Relaxed structures from a DFT study of the fcc Cu(111) / D513 Ni2Al3(11-20) junction

They can include metastable forms and reference structures, such as a clean host or a free molecule. Learned potentials proposed many of the starting structures, and made any amorphous part.

The stack (30 Al, 60 Cu and 20 Ni atoms), relaxed in r2SCAN under constraints:
110
Lattice="4.9618 0 0 0 13.5071 0 0 0 32" pbc="T T F"
Cu 0 1.767 6.5
Cu 2.481 1.767 6.5
Cu 1.24 4.019 6.5
Cu 3.721 4.019 6.5
Cu 0 6.27 6.5
Cu 2.481 6.27 6.5
Cu 1.24 8.521 6.5
Cu 3.721 8.521 6.5
Cu 0 10.772 6.5
Cu 2.481 10.772 6.5
Cu 1.24 13.023 6.5
Cu 3.721 13.023 6.5
Cu 1.24 0.964 8.557
Cu 3.721 0.964 8.557
Cu 0 3.215 8.557
Cu 2.481 3.215 8.557
Cu 1.24 5.466 8.557
Cu 3.721 5.466 8.557
Cu 0 7.717 8.557
Cu 2.481 7.717 8.557
Cu 1.24 9.968 8.557
Cu 3.721 9.968 8.557
Cu 0 12.22 8.557
Cu 2.481 12.22 8.557
Cu 2.436 0.156 10.594
Cu 4.915 0.167 10.599
Cu 1.221 2.42 10.597
Cu 3.707 2.421 10.598
Cu 0.026 4.672 10.609
Cu 2.509 4.668 10.604
Cu 1.281 6.921 10.615
Cu 3.769 6.915 10.606
Cu 0.021 9.17 10.611
Cu 2.498 9.163 10.612
Cu 1.212 11.414 10.601
Cu 3.702 11.415 10.607
Cu 2.462 1.612 12.623
Cu 1.125 12.87 12.643
Cu 4.942 1.638 12.659
Cu 1.316 3.87 12.66
Cu 3.808 3.882 12.672
Cu 0.099 6.121 12.692
Cu 2.585 6.118 12.653
Cu 1.256 8.383 12.691
Cu 3.745 8.368 12.662
Cu 2.398 10.626 12.652
Cu 4.884 10.627 12.696
Cu 3.624 12.866 12.651
Cu 1.233 0.803 14.669
Cu 3.712 0.795 14.671
Cu 2.71 3.009 14.677
Cu 1.479 5.282 14.714
Cu 2.485 7.54 14.695
Cu 3.498 9.801 14.714
Cu 2.244 12.084 14.683
Cu 0.247 3.069 14.794
Cu 3.962 5.26 14.786
Cu 0.006 7.557 14.764
Cu 1.017 9.843 14.793
Cu 4.702 12.034 14.8
Ni 1.761 1.928 16.769
Al 4.244 1.946 16.828
Al 2.509 4.205 16.775
Al 0.732 6.382 16.84
Ni 3.227 6.469 16.798
Ni 1.78 8.636 16.798
Al 4.273 8.724 16.847
Al 2.5 10.897 16.778
Al 0.75 13.145 16.824
Ni 3.23 13.172 16.775
Al 2.496 0.799 18.771
Al 0.766 3.034 18.787
Ni 3.228 3.058 18.781
Ni 1.761 5.296 18.797
Al 4.227 5.317 18.806
Al 2.5 7.553 18.805
Al 0.776 9.79 18.808
Ni 3.241 9.808 18.8
Ni 1.771 12.046 18.783
Al 4.233 12.071 18.792
Ni 1.769 1.92 20.795
Al 4.241 1.94 20.795
Al 2.497 4.173 20.804
Al 0.759 6.416 20.806
Ni 3.23 6.429 20.806
Ni 1.771 8.678 20.807
Al 4.243 8.69 20.807
Al 2.503 10.934 20.805
Al 0.759 13.168 20.796
Ni 3.23 13.188 20.795
Al 2.5 0.801 22.808
Al 0.759 3.037 22.808
Ni 3.231 3.058 22.808
Ni 1.77 5.298 22.808
Al 4.242 5.319 22.808
Al 2.5 7.554 22.808
Al 0.759 9.79 22.808
Ni 3.231 9.811 22.808
Ni 1.77 12.051 22.808
Al 4.242 12.072 22.808
Ni 1.77 1.921 24.818
Al 4.242 1.942 24.818
Al 2.5 4.178 24.818
Al 0.759 6.414 24.818
Ni 3.231 6.435 24.818
Ni 1.77 8.674 24.818
Al 4.242 8.695 24.818
Al 2.5 10.931 24.818
Al 0.759 13.167 24.818
Ni 3.231 13.188 24.818

The stack (30 Al, 60 Cu and 20 Ni atoms), relaxed in r2SCAN under constraints:
110
Lattice="4.9618 0 0 0 13.5071 0 0 0 32" pbc="T T F"
Cu 0 1.767 6.5
Cu 2.481 1.767 6.5
Cu 1.24 4.019 6.5
Cu 3.721 4.019 6.5
Cu 0 6.27 6.5
Cu 2.481 6.27 6.5
Cu 1.24 8.521 6.5
Cu 3.721 8.521 6.5
Cu 0 10.772 6.5
Cu 2.481 10.772 6.5
Cu 1.24 13.023 6.5
Cu 3.721 13.023 6.5
Cu 1.24 0.964 8.557
Cu 3.721 0.964 8.557
Cu 0 3.215 8.557
Cu 2.481 3.215 8.557
Cu 1.24 5.466 8.557
Cu 3.721 5.466 8.557
Cu 0 7.717 8.557
Cu 2.481 7.717 8.557
Cu 1.24 9.968 8.557
Cu 3.721 9.968 8.557
Cu 0 12.22 8.557
Cu 2.481 12.22 8.557
Cu 2.476 0.171 10.583
Cu 4.959 0.175 10.585
Cu 1.251 2.437 10.602
Cu 3.734 2.426 10.596
Cu 0.017 4.678 10.622
Cu 2.493 4.675 10.625
Cu 1.242 6.913 10.63
Cu 3.73 6.913 10.63
Cu 2.472 9.15 10.608
Cu 4.955 9.158 10.611
Cu 1.225 11.415 10.589
Cu 3.708 11.41 10.588
Cu 0.035 1.634 12.64
Cu 2.506 1.627 12.626
Cu 2.443 10.608 12.627
Cu 4.928 10.624 12.645
Cu 1.229 12.88 12.613
Cu 3.719 12.874 12.605
Cu 1.27 3.89 12.714
Cu 3.754 3.866 12.669
Cu 0.007 6.127 12.739
Cu 2.481 6.13 12.708
Cu 1.205 8.372 12.699
Cu 3.703 8.374 12.688
Cu 3.803 0.795 14.647
Cu 2.477 12.087 14.627
Cu 1.317 0.778 14.691
Cu 2.544 2.997 14.718
Cu 3.709 5.256 14.743
Cu 2.418 7.637 14.742
Cu 1.164 9.888 14.738
Cu 3.646 9.889 14.711
Cu 0.004 12.118 14.696
Cu 0.067 3.01 14.757
Cu 1.238 5.339 14.85
Cu 4.884 7.569 14.844
Al 3.028 13.206 16.75
Ni 3.771 2.009 16.785
Ni 2.319 4.209 16.827
Al 3.029 6.444 16.801
Ni 3.736 8.678 16.83
Ni 2.282 10.892 16.782
Al 1.276 1.998 16.867
Al 4.8 4.302 16.859
Al 1.258 8.593 16.853
Al 4.775 10.889 16.86
Ni 2.296 0.814 18.776
Al 4.758 0.835 18.792
Al 3.046 3.075 18.814
Al 1.303 5.309 18.842
Ni 3.766 5.333 18.829
Ni 2.289 7.559 18.827
Al 4.752 7.586 18.839
Al 3.004 9.819 18.81
Al 1.293 12.057 18.787
Ni 3.755 12.08 18.772
Al 1.288 1.925 20.808
Ni 3.76 1.942 20.816
Ni 2.299 4.188 20.827
Al 4.77 4.204 20.831
Al 3.027 6.447 20.835
Al 1.283 8.689 20.83
Ni 3.754 8.706 20.825
Ni 2.292 10.95 20.815
Al 4.764 10.969 20.806
Al 3.025 13.199 20.808
Ni 2.296 0.813 22.827
Al 4.768 0.834 22.827
Al 3.026 3.07 22.827
Al 1.285 5.306 22.827
Ni 3.756 5.327 22.827
Ni 2.296 7.566 22.827
Al 4.768 7.588 22.827
Al 3.026 9.823 22.827
Al 1.285 12.059 22.827
Ni 3.756 12.08 22.827
Al 1.285 1.929 24.838
Ni 3.756 1.95 24.838
Ni 2.296 4.19 24.838
Al 4.768 4.211 24.838
Al 3.026 6.447 24.838
Al 1.285 8.683 24.838
Ni 3.756 8.704 24.838
Ni 2.296 10.943 24.838
Al 4.768 10.964 24.838
Al 3.026 13.2 24.838

The stack (30 Al, 60 Cu and 20 Ni atoms), relaxed in r2SCAN under constraints:
110
Lattice="4.9618 0 0 0 13.5071 0 0 0 32" pbc="T T F"
Cu 0 1.767 6.5
Cu 2.481 1.767 6.5
Cu 1.24 4.019 6.5
Cu 3.721 4.019 6.5
Cu 0 6.27 6.5
Cu 2.481 6.27 6.5
Cu 1.24 8.521 6.5
Cu 3.721 8.521 6.5
Cu 0 10.772 6.5
Cu 2.481 10.772 6.5
Cu 1.24 13.023 6.5
Cu 3.721 13.023 6.5
Cu 1.24 0.964 8.557
Cu 3.721 0.964 8.557
Cu 0 3.215 8.557
Cu 2.481 3.215 8.557
Cu 1.24 5.466 8.557
Cu 3.721 5.466 8.557
Cu 0 7.717 8.557
Cu 2.481 7.717 8.557
Cu 1.24 9.968 8.557
Cu 3.721 9.968 8.557
Cu 0 12.22 8.557
Cu 2.481 12.22 8.557
Cu 0.031 0.159 10.608
Cu 2.519 0.164 10.609
Cu 1.244 2.406 10.611
Cu 3.722 2.414 10.613
Cu 2.449 4.658 10.604
Cu 4.925 4.659 10.605
Cu 1.201 6.906 10.601
Cu 3.683 6.909 10.599
Cu 2.478 9.165 10.595
Cu 4.952 9.166 10.596
Cu 1.273 11.416 10.596
Cu 3.755 11.426 10.597
Cu 1.252 8.368 12.627
Cu 2.594 10.617 12.645
Cu 2.462 1.6 12.693
Cu 4.934 1.613 12.666
Cu 1.126 3.86 12.658
Cu 3.612 3.863 12.694
Cu 2.396 6.111 12.662
Cu 4.865 6.1 12.677
Cu 3.734 8.347 12.661
Cu 0.095 10.623 12.652
Cu 1.322 12.861 12.652
Cu 3.797 12.862 12.698
Cu 0.232 0.18 14.721
Cu 1.244 2.439 14.704
Cu 2.24 4.699 14.72
Cu 1.001 6.973 14.687
Cu 2.47 9.179 14.675
Cu 4.953 9.187 14.678
Cu 1.477 11.406 14.686
Cu 2.712 0.139 14.798
Cu 3.723 2.424 14.769
Cu 4.719 4.722 14.795
Cu 3.464 6.915 14.8
Cu 3.982 11.457 14.806
Ni 1.947 1.335 16.803
Ni 0.498 3.503 16.803
Al 2.993 3.591 16.841
Al 1.22 5.767 16.779
Ni 1.971 8.042 16.776
Al 4.449 8.022 16.832
Ni 0.504 10.305 16.777
Al 2.983 10.332 16.825
Al 1.23 12.581 16.781
Al 4.416 1.249 16.85
Ni 0.489 0.161 18.804
Al 2.954 0.179 18.812
Al 1.228 2.417 18.809
Ni 1.967 4.673 18.801
Al 4.463 4.652 18.811
Ni 0.502 6.91 18.786
Al 2.964 6.934 18.792
Al 1.235 9.17 18.776
Ni 1.961 11.43 18.785
Al 4.46 11.404 18.795
Ni 1.959 1.289 20.811
Al 4.449 1.276 20.812
Ni 0.499 3.538 20.811
Al 2.971 3.551 20.81
Al 1.233 5.794 20.809
Ni 1.961 8.047 20.799
Al 4.451 8.027 20.8
Ni 0.5 10.285 20.8
Al 2.971 10.306 20.8
Al 1.227 12.54 20.809
Ni 0.5 0.153 22.812
Al 2.971 0.175 22.812
Al 1.23 2.41 22.812
Al 4.45 4.646 22.812
Ni 1.96 4.667 22.812
Ni 0.5 6.907 22.812
Al 2.971 6.928 22.812
Al 1.23 9.164 22.812
Ni 1.96 11.421 22.812
Al 4.45 11.4 22.812
Ni 1.96 1.291 24.823
Al 4.45 1.27 24.823
Ni 0.5 3.53 24.823
Al 2.971 3.551 24.823
Al 1.23 5.787 24.823
Ni 1.96 8.044 24.823
Al 4.45 8.023 24.823
Ni 0.5 10.284 24.823
Al 2.971 10.305 24.823
Al 1.23 12.541 24.823

The stack (30 Al, 60 Cu and 20 Ni atoms), relaxed in r2SCAN under constraints:
110
Lattice="4.9618 0 0 0 13.5071 0 0 0 32" pbc="T T F"
Cu 0 1.767 6.5
Cu 2.481 1.767 6.5
Cu 1.24 4.019 6.5
Cu 3.721 4.019 6.5
Cu 0 6.27 6.5
Cu 2.481 6.27 6.5
Cu 1.24 8.521 6.5
Cu 3.721 8.521 6.5
Cu 0 10.772 6.5
Cu 2.481 10.772 6.5
Cu 1.24 13.023 6.5
Cu 3.721 13.023 6.5
Cu 1.24 0.964 8.557
Cu 3.721 0.964 8.557
Cu 0 3.215 8.557
Cu 2.481 3.215 8.557
Cu 1.24 5.466 8.557
Cu 3.721 5.466 8.557
Cu 0 7.717 8.557
Cu 2.481 7.717 8.557
Cu 1.24 9.968 8.557
Cu 3.721 9.968 8.557
Cu 0 12.22 8.557
Cu 2.481 12.22 8.557
Cu 2.454 0.147 10.565
Cu 4.947 0.151 10.579
Cu 1.227 2.431 10.567
Cu 3.716 2.412 10.558
Cu 0.024 4.685 10.603
Cu 2.497 4.669 10.595
Cu 1.263 6.923 10.627
Cu 3.749 6.931 10.643
Cu 0.014 9.158 10.642
Cu 1.239 11.412 10.612
Cu 3.712 11.403 10.605
Cu 2.5 9.167 10.659
Cu 2.453 1.615 12.544
Cu 4.943 1.615 12.59
Cu 3.773 3.818 12.603
Cu 3.654 12.93 12.601
Cu 1.29 3.843 12.673
Cu 0.052 6.077 12.72
Cu 2.527 6.062 12.654
Cu 1.255 8.367 12.727
Cu 2.435 10.675 12.734
Cu 4.929 10.664 12.659
Cu 1.165 12.899 12.686
Cu 3.741 8.375 12.803
Cu 2.402 0.396 14.643
Cu 2.627 2.801 14.639
Cu 4.889 0.442 14.723
Cu 0.14 2.872 14.687
Cu 3.692 5.006 14.708
Cu 2.328 7.305 14.711
Cu 3.891 11.749 14.682
Cu 1.237 5.097 14.84
Cu 0.293 9.477 14.751
Cu 4.789 7.159 14.896
Cu 2.781 9.626 14.912
Cu 1.376 11.692 14.9
Al 1.321 1.672 16.64
Ni 3.786 1.653 16.678
Al 2.889 12.802 16.742
Ni 2.318 3.923 16.774
Al 4.796 3.979 16.848
Al 3.061 6.174 16.77
Al 1.308 8.341 16.751
Ni 3.813 8.427 16.799
Al 4.608 10.67 16.788
Ni 0.412 12.922 16.922
Ni 2.265 0.555 18.72
Al 2.988 2.814 18.74
Al 4.731 0.689 18.806
Al 1.32 5.074 18.784
Ni 3.776 5.073 18.784
Al 4.789 7.334 18.798
Ni 2.317 7.351 18.757
Al 3.102 9.588 18.758
Ni 3.798 11.855 18.786
Al 1.302 11.844 18.886
Ni 2.318 10.705 20.748
Al 1.299 1.689 20.787
Ni 3.762 1.724 20.771
Ni 2.311 3.948 20.781
Al 4.783 3.973 20.779
Al 3.036 6.209 20.784
Al 1.31 8.444 20.782
Ni 3.779 8.461 20.791
Al 4.782 10.712 20.819
Al 3.06 12.974 20.791
Ni 2.312 0.576 22.789
Al 4.784 0.597 22.789
Al 3.043 2.833 22.789
Al 1.301 5.069 22.789
Ni 3.773 5.09 22.789
Ni 2.312 7.329 22.789
Al 4.784 7.35 22.789
Al 3.043 9.586 22.789
Al 1.301 11.822 22.789
Ni 3.773 11.843 22.789
Al 1.301 1.692 24.799
Ni 3.773 1.713 24.799
Ni 2.312 3.953 24.799
Al 4.784 3.974 24.799
Al 3.043 6.209 24.799
Al 1.301 8.445 24.799
Ni 3.773 8.466 24.799
Ni 2.312 10.706 24.799
Al 4.784 10.727 24.799
Al 3.043 12.963 24.799

The stack (30 Al, 59 Cu and 20 Ni atoms), relaxed in r2SCAN under constraints:
109
Lattice="4.9618 0 0 0 13.5071 0 0 0 32" pbc="T T F"
Cu 0 1.767 6.5
Cu 2.481 1.767 6.5
Cu 1.24 4.019 6.5
Cu 3.721 4.019 6.5
Cu 0 6.27 6.5
Cu 2.481 6.27 6.5
Cu 1.24 8.521 6.5
Cu 3.721 8.521 6.5
Cu 0 10.772 6.5
Cu 2.481 10.772 6.5
Cu 1.24 13.023 6.5
Cu 3.721 13.023 6.5
Cu 1.24 0.964 8.557
Cu 3.721 0.964 8.557
Cu 0 3.215 8.557
Cu 2.481 3.215 8.557
Cu 1.24 5.466 8.557
Cu 3.721 5.466 8.557
Cu 0 7.717 8.557
Cu 2.481 7.717 8.557
Cu 1.24 9.968 8.557
Cu 3.721 9.968 8.557
Cu 0 12.22 8.557
Cu 2.481 12.22 8.557
Cu 2.463 0.165 10.589
Cu 4.936 0.166 10.59
Cu 1.227 2.417 10.589
Cu 3.707 2.427 10.606
Cu 0.015 4.672 10.617
Cu 2.501 4.676 10.61
Cu 1.275 6.915 10.621
Cu 3.752 6.916 10.627
Cu 0.025 9.161 10.615
Cu 2.512 9.161 10.61
Cu 1.245 11.409 10.591
Cu 3.728 11.422 10.594
Cu 2.465 1.607 12.638
Cu 4.922 1.61 12.641
Cu 1.298 3.851 12.642
Cu 2.481 10.635 12.643
Cu 4.95 10.636 12.648
Cu 1.176 12.878 12.611
Cu 3.771 3.876 12.696
Cu 0.074 6.117 12.696
Cu 2.563 6.122 12.715
Cu 1.302 8.378 12.672
Cu 3.769 8.376 12.703
Cu 3.654 12.905 12.654
Cu 1.208 0.802 14.618
Cu 2.634 2.934 14.706
Cu 0.141 3.001 14.673
Cu 1.407 5.224 14.715
Cu 0.103 7.598 14.722
Cu 1.206 9.858 14.691
Cu 3.688 9.896 14.746
Cu 2.333 12.112 14.681
Cu 4.811 12.139 14.671
Cu 3.89 5.302 14.831
Cu 2.581 7.538 14.818
Al 4.035 1.879 16.702
Ni 1.552 1.961 16.741
Al 0.929 13.139 16.737
Ni 0.119 4.174 16.78
Al 2.605 4.225 16.828
Al 0.848 6.419 16.768
Al 4.04 8.574 16.824
Ni 1.56 8.666 16.798
Ni 0.116 10.861 16.763
Al 2.615 10.883 16.841
Ni 0.105 0.778 18.717
Al 2.577 0.82 18.736
Al 0.823 3.036 18.764
Ni 1.575 5.292 18.789
Al 4.073 5.275 18.793
Ni 0.105 7.526 18.792
Al 2.569 7.55 18.803
Al 0.829 9.786 18.784
Ni 1.585 12.042 18.764
Al 4.082 12.034 18.764
Ni 1.573 1.913 20.771
Al 4.062 1.886 20.765
Ni 0.111 4.151 20.785
Al 2.583 4.168 20.788
Al 0.839 6.409 20.796
Ni 1.573 8.667 20.79
Al 4.063 8.656 20.793
Ni 0.114 10.918 20.784
Al 2.586 10.932 20.778
Al 0.845 13.172 20.769
Ni 0.111 0.778 22.789
Al 2.583 0.799 22.789
Al 0.842 3.035 22.789
Ni 1.572 5.292 22.789
Al 4.062 5.271 22.789
Ni 0.111 7.532 22.789
Al 2.583 7.553 22.789
Al 0.842 9.789 22.789
Ni 1.572 12.046 22.789
Al 4.062 12.025 22.789
Ni 1.572 1.916 24.799
Al 4.062 1.894 24.799
Ni 0.111 4.155 24.799
Al 2.583 4.176 24.799
Al 0.842 6.412 24.799
Al 4.062 8.648 24.799
Ni 1.572 8.669 24.799
Ni 0.111 10.909 24.799
Al 2.583 10.93 24.799
Al 0.842 13.166 24.799

The stack (30 Al, 59 Cu and 20 Ni atoms), relaxed in r2SCAN under constraints:
109
Lattice="4.9618 0 0 0 13.5071 0 0 0 32" pbc="T T F"
Cu 0 1.767 6.5
Cu 2.481 1.767 6.5
Cu 1.24 4.019 6.5
Cu 3.721 4.019 6.5
Cu 0 6.27 6.5
Cu 2.481 6.27 6.5
Cu 1.24 8.521 6.5
Cu 3.721 8.521 6.5
Cu 0 10.772 6.5
Cu 2.481 10.772 6.5
Cu 1.24 13.023 6.5
Cu 3.721 13.023 6.5
Cu 1.24 0.964 8.557
Cu 3.721 0.964 8.557
Cu 0 3.215 8.557
Cu 2.481 3.215 8.557
Cu 1.24 5.466 8.557
Cu 3.721 5.466 8.557
Cu 0 7.717 8.557
Cu 2.481 7.717 8.557
Cu 1.24 9.968 8.557
Cu 3.721 9.968 8.557
Cu 0 12.22 8.557
Cu 2.481 12.22 8.557
Cu 0.041 0.165 10.589
Cu 2.523 0.179 10.595
Cu 1.284 2.42 10.598
Cu 3.757 2.421 10.609
Cu 2.473 4.669 10.631
Cu 4.952 4.662 10.61
Cu 1.196 6.908 10.607
Cu 3.67 6.912 10.608
Cu 2.439 9.16 10.6
Cu 4.914 9.155 10.602
Cu 1.238 11.416 10.593
Cu 3.711 11.422 10.595
Cu 0.105 1.61 12.63
Cu 0.012 10.626 12.619
Cu 1.381 12.873 12.634
Cu 3.838 12.895 12.645
Cu 2.571 1.633 12.698
Cu 1.191 3.861 12.683
Cu 3.665 3.882 12.705
Cu 2.339 6.101 12.723
Cu 4.82 6.102 12.657
Cu 3.617 8.333 12.694
Cu 1.15 8.371 12.65
Cu 2.501 10.594 12.66
Cu 0.302 0.176 14.671
Cu 4.075 2.439 14.688
Cu 0.04 4.72 14.702
Cu 0.93 7.009 14.684
Cu 4.693 9.274 14.685
Cu 1.227 11.446 14.657
Cu 3.695 11.485 14.661
Cu 2.797 0.277 14.805
Cu 1.596 2.524 14.789
Cu 3.418 6.927 14.805
Cu 2.206 9.164 14.8
Al 3.194 3.567 16.713
Al 1.815 5.846 16.696
Ni 4.27 12.588 16.746
Al 0.023 1.36 16.759
Ni 0.719 3.613 16.784
Ni 4.289 5.794 16.787
Al 0.032 8.046 16.762
Ni 0.765 10.316 16.757
Al 3.244 10.298 16.81
Al 1.786 12.608 16.795
Al 0.034 11.453 18.746
Ni 0.762 0.205 18.753
Al 3.259 0.19 18.765
Al 1.76 2.473 18.756
Ni 4.245 2.452 18.765
Al 0.029 4.7 18.777
Ni 0.773 6.948 18.767
Al 3.256 6.923 18.756
Al 1.765 9.206 18.771
Ni 4.261 9.194 18.76
Al 0.028 1.322 20.769
Ni 0.759 3.576 20.776
Al 3.246 3.558 20.772
Al 1.773 5.838 20.772
Ni 4.26 5.82 20.777
Al 0.03 8.074 20.771
Ni 0.76 10.332 20.768
Al 3.25 10.313 20.769
Al 1.772 12.592 20.767
Ni 4.262 12.572 20.767
Ni 0.76 0.201 22.777
Al 3.25 0.18 22.777
Ni 4.261 2.44 22.777
Al 1.771 2.461 22.777
Al 0.03 4.697 22.777
Al 3.25 6.933 22.777
Ni 0.76 6.954 22.777
Al 1.771 9.215 22.777
Ni 4.261 9.194 22.777
Al 0.03 11.451 22.777
Al 0.03 1.32 24.787
Ni 0.76 3.577 24.787
Al 3.25 3.556 24.787
Al 1.771 5.838 24.787
Ni 4.261 5.817 24.787
Al 0.03 8.074 24.787
Ni 0.76 10.331 24.787
Al 3.25 10.31 24.787
Al 1.771 12.592 24.787
Ni 4.261 12.57 24.787

One of the parted halves (60 Cu atoms), relaxed in r2SCAN with the first 24 atoms held:
60
Lattice="4.9618 0 0 0 13.5071 0 0 0 32" pbc="T T F"
Cu 0 1.767 6.5
Cu 2.481 1.767 6.5
Cu 1.24 4.019 6.5
Cu 3.721 4.019 6.5
Cu 0 6.27 6.5
Cu 2.481 6.27 6.5
Cu 1.24 8.521 6.5
Cu 3.721 8.521 6.5
Cu 0 10.772 6.5
Cu 2.481 10.772 6.5
Cu 1.24 13.023 6.5
Cu 3.721 13.023 6.5
Cu 1.24 0.964 8.557
Cu 3.721 0.964 8.557
Cu 0 3.215 8.557
Cu 2.481 3.215 8.557
Cu 1.24 5.466 8.557
Cu 3.721 5.466 8.557
Cu 0 7.717 8.557
Cu 2.481 7.717 8.557
Cu 1.24 9.968 8.557
Cu 3.721 9.968 8.557
Cu 0 12.22 8.557
Cu 2.481 12.22 8.557
Cu 2.479 0.161 10.604
Cu 4.958 0.162 10.603
Cu 1.238 2.413 10.603
Cu 3.719 2.411 10.604
Cu 2.48 4.663 10.604
Cu 4.961 4.664 10.603
Cu 1.238 6.915 10.604
Cu 3.719 6.913 10.603
Cu 2.479 9.166 10.604
Cu 4.96 9.166 10.603
Cu 1.238 11.416 10.603
Cu 3.719 11.418 10.603
Cu 2.478 6.114 12.65
Cu 3.717 8.363 12.649
Cu 2.477 1.61 12.652
Cu 4.959 1.61 12.653
Cu 1.235 3.862 12.652
Cu 3.717 3.862 12.653
Cu 4.957 6.112 12.651
Cu 1.236 8.364 12.652
Cu 2.473 10.614 12.651
Cu 4.955 10.614 12.652
Cu 1.237 12.867 12.653
Cu 3.719 12.867 12.652
Cu 1.234 0.798 14.679
Cu 3.715 0.799 14.679
Cu 2.475 3.051 14.679
Cu 4.955 3.05 14.679
Cu 1.233 5.301 14.679
Cu 3.714 5.302 14.678
Cu 2.475 7.554 14.677
Cu 4.956 7.554 14.677
Cu 1.234 9.805 14.678
Cu 3.716 9.805 14.679
Cu 2.475 12.056 14.678
Cu 4.955 12.055 14.679

One of the parted halves (30 Al and 20 Ni atoms), relaxed in r2SCAN with the first 20 atoms held:
50
Lattice="4.9618 0 0 0 13.5071 0 0 0 32" pbc="T T F"
Al 2.5 0.801 22.808
Al 0.759 3.037 22.808
Ni 3.231 3.058 22.808
Ni 1.77 5.298 22.808
Al 4.242 5.319 22.808
Al 2.5 7.554 22.808
Al 0.759 9.79 22.808
Ni 3.231 9.811 22.808
Ni 1.77 12.051 22.808
Al 4.242 12.072 22.808
Ni 1.77 1.921 24.818
Al 4.242 1.942 24.818
Al 2.5 4.178 24.818
Al 0.759 6.414 24.818
Ni 3.231 6.435 24.818
Ni 1.77 8.674 24.818
Al 4.242 8.695 24.818
Al 2.5 10.931 24.818
Al 0.759 13.167 24.818
Ni 3.231 13.188 24.818
Al 2.501 4.176 16.736
Al 2.498 10.93 16.736
Ni 1.8 1.898 16.848
Al 4.258 1.911 16.788
Al 0.743 6.441 16.787
Ni 3.201 6.455 16.849
Ni 1.8 8.652 16.849
Al 4.258 8.665 16.787
Al 0.742 13.196 16.787
Ni 3.2 13.208 16.849
Al 2.5 0.8 18.811
Al 0.761 3.036 18.757
Ni 3.236 3.069 18.81
Ni 1.764 5.285 18.81
Al 4.239 5.317 18.758
Al 2.5 7.553 18.811
Al 0.76 9.789 18.757
Ni 3.236 9.822 18.81
Ni 1.764 12.038 18.81
Al 4.239 12.071 18.757
Ni 1.765 1.922 20.804
Al 4.246 1.945 20.796
Al 2.499 4.177 20.804
Al 0.755 6.41 20.796
Ni 3.235 6.433 20.805
Ni 1.766 8.675 20.804
Al 4.246 8.698 20.796
Al 2.501 10.931 20.803
Al 0.755 13.163 20.796
Ni 3.235 13.186 20.805
